Crystal record: Na2GeSnO4 (P-6m2)

Na2GeSnO4 was derived from Na2PbSnO4 (P-6m2; itself a randomly generated crystal) by replacing Pb by Ge.

We optimised the atoms and lattice with plane-wave PBE in GPAW, keeping the symmetry. For comparison we relaxed it with the machine-learned potential MACE-MPA-0.

Computing times, on virtual CPUs of a shared server
Method | k-points | One run
PBE (GPAW) | 11×11×4 | 2.9 min on 2 CPUs
r2SCAN (VASP) | 11×11×4 | not given
MACE-MPA-0 | n/a | under 1 s on 1 CPU
One run is the wall time to compute the 8-atom cell from scratch, at fixed geometry with those k-points, plus any analysis of its bands, orbitals and charges, which differs between methods.

A machine-learned potential finds that this structure, once disturbed, distorts and gains at least 165 meV per atom. The density of states is a broadened average over interpolated bands, and can be 20% or more from the value at the Fermi level itself.

The crystal is hexagonal, P-6m2 (No. 187), with a = 3.832 Å, c = 9.455 Å. Its sites are O 1a (0, 0, 0), 2i (2/3, 1/3, 0.208), 1b (0, 0, 1/2); Na 2g (0, 0, 0.253); Sn 1e (2/3, 1/3, 0); Ge 1f (2/3, 1/3, 1/2).

Property | Method and value
Formation energy (eV/atom) | PBE gives −1.261, MACE-MPA-0 gives −1.421
Volume per atom (Å³) | PBE gives 15.03, MACE-MPA-0 gives 14.71
Density of states at E_F (states/eV per atom) | PBE gives 0.03

It has no band gap in PBE, and the states at the Fermi level are mainly O p.

At 0 K, MACE-MPA-0 finds it unstable against strain.